Relaxed crystal structures

Ca2Ti3O8 (C2/m), relaxed in r2SCANh:
{"group": "C2/m", "cell": {"a": 11.115, "b": 6.055, "c": 5.039, "beta": 110.53}, "sites": [["Ca", "4i", 0.2749, 0, 0.8379], ["Ti", "2a", 0, 0, 0], ["Ti", "4h", 0, 0.2662, 0.5], ["O", "4i", 0.0991, 0, 0.4052], ["O", "4i", 0.3967, 0, 0.5476], ["O", "8j", 0.1035, 0.22, 0.8929]]}

Mg2Ge3O8 (C2/m), relaxed in r2SCANh:
{"group": "C2/m", "cell": {"a": 9.885, "b": 5.672, "c": 4.864, "beta": 102.79}, "sites": [["Mg", "4i", 0.2874, 0, 0.8946], ["Ge", "2a", 0, 0, 0], ["Ge", "4h", 0, 0.2603, 0.5], ["O", "4i", 0.0995, 0, 0.3733], ["O", "4i", 0.3948, 0, 0.5988], ["O", "8j", 0.1132, 0.226, 0.87]]}

Sr2Ge3O8 (C2/m), relaxed in r2SCANh:
{"group": "C2/m", "cell": {"a": 11.744, "b": 5.948, "c": 4.953, "beta": 109.81}, "sites": [["Sr", "4i", 0.2777, 0, 0.8309], ["Ge", "2a", 0, 0, 0], ["Ge", "4h", 0, 0.2637, 0.5], ["O", "4i", 0.0931, 0, 0.397], ["O", "4i", 0.3987, 0, 0.526], ["O", "8j", 0.0901, 0.2179, 0.8825]]}

Ba2Ge3O8 (C2/m), relaxed in r2SCANh:
{"group": "C2/m", "cell": {"a": 12.52, "b": 6.009, "c": 4.997, "beta": 109.37}, "sites": [["Ba", "4i", 0.2799, 0, 0.827], ["Ge", "2a", 0, 0, 0], ["Ge", "4h", 0, 0.2629, 0.5], ["O", "4i", 0.0891, 0, 0.392], ["O", "4i", 0.4037, 0, 0.5177], ["O", "8j", 0.082, 0.2165, 0.8759]]}
